Relaxed crystal structures

Sr3Sc2O5Te (P4/mmm), relaxed in r2SCAN:
{"group": "P4/mmm", "cell": {"a": 4.129, "c": 11.179}, "sites": [["Sr", "1a", 0, 0, 0], ["Sr", "2g", 0, 0, 0.3307], ["Sc", "2h", 0.5, 0.5, 0.1757], ["O", "1c", 0.5, 0.5, 0], ["O", "4i", 0, 0.5, 0.1974], ["Te", "1d", 0.5, 0.5, 0.5]]}

SrTeI6 (R-3), relaxed in r2SCAN:
{"group": "R-3", "cell": {"a": 7.625, "c": 21.086}, "sites": [["Te", "3a", 0, 0, 0], ["Sr", "3b", 0, 0, 0.5], ["I", "18f", 0.3357, 0.3049, 0.0796]]}

SrAgScTeO6 (Pc), relaxed in r2SCAN:
{"group": "Pn", "cell": {"a": 5.621, "b": 5.627, "c": 7.925, "beta": 89.93}, "sites": [["Te", "2a", 0, 0.2514, 0], ["Sc", "2a", 0.4998, 0.7471, 0.0005], ["Sr", "2a", 0.996, 0.7642, 0.25], ["Ag", "2a", 0.001, 0.7454, 0.7499], ["O", "2a", 0.0623, 0.2445, 0.2391], ["O", "2a", 0.944, 0.2557, 0.7612], ["O", "2a", 0.7422, 0.0298, 0.0312], ["O", "2a", 0.2564, 0.4725, 0.9701], ["O", "2a", 0.2187, 0.9906, 0.9694], ["O", "2a", 0.7799, 0.508, 0.0305]]}

SrAgScTeO6 (P21), relaxed in r2SCAN:
{"group": "P2_1", "cell": {"a": 5.619, "b": 5.615, "c": 7.936, "beta": 90.24}, "sites": [["Te", "2a", 0.7422, 0.5, 0.7497], ["Sc", "2a", 0.2519, 0.0008, 0.7346], ["Sr", "2a", 0.7516, 0.0082, -0.0013], ["Ag", "2a", 0.7613, 0.9983, 0.4991], ["O", "2a", 0.8028, 0.497, 0.9915], ["O", "2a", 0.6714, 0.5057, 0.5153], ["O", "2a", 0.497, 0.2684, 0.7917], ["O", "2a", -0.0043, 0.7277, 0.728], ["O", "2a", 0.9695, 0.2451, 0.7272], ["O", "2a", 0.5152, 0.7485, 0.7922]]}

Sr4AgScTe2O12 (P-1), relaxed in r2SCAN:
{"group": "P-1", "cell": {"a": 5.726, "b": 9.917, "c": 10.085, "alpha": 108.51, "beta": 90.39, "gamma": 89.74}, "sites": [["Ag", "1a", 0, 0, 0], ["Ag", "1e", 0.5, 0.5, 0], ["Sc", "1g", 0, 0.5, 0.5], ["Sc", "1f", 0.5, 0, 0.5], ["Te", "2i", 0.4887, 0.2583, 0.2608], ["Te", "2i", 0.0035, 0.7544, 0.2633], ["Sr", "2i", 0.4908, 0.8981, 0.1345], ["Sr", "2i", 0.5077, 0.6127, 0.3507], ["Sr", "2i", -0.0055, 0.1321, 0.3803], ["Sr", "2i", 0.9823, 0.3481, 0.0955], ["O", "2i", 0.5562, 0.1274, 0.3687], ["O", "2i", 0.4088, 0.3853, 0.1611], ["O", "2i", 0.2284, 0.141, 0.1812], ["O", "2i", 0.7673, 0.3726, 0.3414], ["O", "2i", 0.6808, 0.1466, 0.111], ["O", "2i", 0.2948, 0.3729, 0.4155], ["O", "2i", 0.0689, 0.6467, 0.3924], ["O", "2i", 0.924, 0.8682, 0.1488], ["O", "2i", 0.7355, 0.8429, 0.3818], ["O", "2i", 0.2733, 0.6849, 0.1527], ["O", "2i", 0.206, 0.9056, 0.3825], ["O", "2i", 0.8197, 0.5997, 0.1534]]}

Sr4AgInTe2O12 (P-1), relaxed in r2SCAN:
{"group": "P-1", "cell": {"a": 5.755, "b": 9.994, "c": 10.098, "alpha": 108.37, "beta": 90.27, "gamma": 89.7}, "sites": [["Ag", "1a", 0, 0, 0], ["Ag", "1e", 0.5, 0.5, 0], ["In", "1g", 0, 0.5, 0.5], ["In", "1f", 0.5, 0, 0.5], ["Te", "2i", 0.4884, 0.2575, 0.2579], ["Te", "2i", 0.0055, 0.7541, 0.2625], ["Sr", "2i", 0.4921, 0.9001, 0.1363], ["Sr", "2i", 0.5111, 0.6089, 0.3462], ["Sr", "2i", 0.9968, 0.1357, 0.3818], ["Sr", "2i", 0.9812, 0.3454, 0.0921], ["O", "2i", 0.5656, 0.1249, 0.3614], ["O", "2i", 0.4031, 0.3852, 0.1606], ["O", "2i", 0.2273, 0.1423, 0.1812], ["O", "2i", 0.7691, 0.3706, 0.3329], ["O", "2i", 0.6764, 0.1476, 0.106], ["O", "2i", 0.3044, 0.3696, 0.4183], ["O", "2i", 0.0826, 0.6527, 0.3955], ["O", "2i", 0.9212, 0.8636, 0.1456], ["O", "2i", 0.7346, 0.835, 0.3804], ["O", "2i", 0.278, 0.6881, 0.1543], ["O", "2i", 0.1951, 0.9109, 0.3812], ["O", "2i", 0.8289, 0.597, 0.1541]]}
